Relaxed point defects in MgTe2Ge2 (P-3m1)

Each is one defect in a periodic cell, named by the atoms that it adds and removes. Nearby atoms may have rearranged, and its site needn't be the most stable one. Unless it was free, the lattice is the bulk crystal's, which may come from another functional.

One Ge vacancy (Ge19Mg10Te20), relaxed in r2SCAN+rVV10:
49
Lattice="10.6508 -3.6895 0 6.3905 3.6895 -8.8818 10.6508 11.0686 0" pbc="T T T"
Mg 10.703 3.647 -8.867
Mg 23.401 11.038 -8.873
Mg 14.893 11.103 -8.868
Te 12.85 2.434 -7.368
Te 8.489 2.538 -7.382
Te 10.602 6.125 -7.408
Te 14.927 6.082 -7.41
Te 19.1 6.098 -7.396
Te 12.767 9.845 -7.384
Te 17.035 9.848 -7.394
Te 21.267 9.815 -7.376
Te 25.579 9.899 -7.386
Te 17.54 2.752 -5.438
Ge 8.414 2.405 -4.783
Ge 12.77 2.398 -4.755
Ge 4.151 2.455 -4.776
Ge 10.715 6.101 -4.82
Ge 14.912 6.111 -4.812
Ge 19.234 6.214 -4.807
Ge 12.753 9.797 -4.789
Ge 17.007 9.808 -4.805
Ge 21.294 9.862 -4.783
Ge 6.255 1.191 -4.188
Ge 14.984 1.252 -4.244
Ge 10.645 8.547 -4.179
Ge 10.595 1.238 -4.122
Ge 8.633 4.871 -4.119
Ge 12.804 4.857 -4.132
Ge 17.127 5.046 -4.117
Ge 14.889 8.569 -4.134
Ge 23.37 8.562 -4.105
Ge 19.185 8.659 -4.118
Te 6.289 1.28 -1.598
Te 14.992 1.277 -1.616
Te 10.64 8.5 -1.591
Te 2.127 1.223 -1.482
Te 10.646 1.218 -1.495
Te 12.772 4.932 -1.538
Te 17.031 4.885 -1.549
Te 8.479 4.955 -1.546
Te 14.918 8.598 -1.541
Te 19.165 8.598 -1.494
Mg 8.37 0.064 -0.224
Mg 12.928 0.078 -0.208
Mg 10.648 10.91 -0.214
Mg 6.366 3.695 -0.015
Mg 10.626 3.725 -0.041
Mg 14.857 3.652 -0.031
Mg 12.787 7.41 -0.009
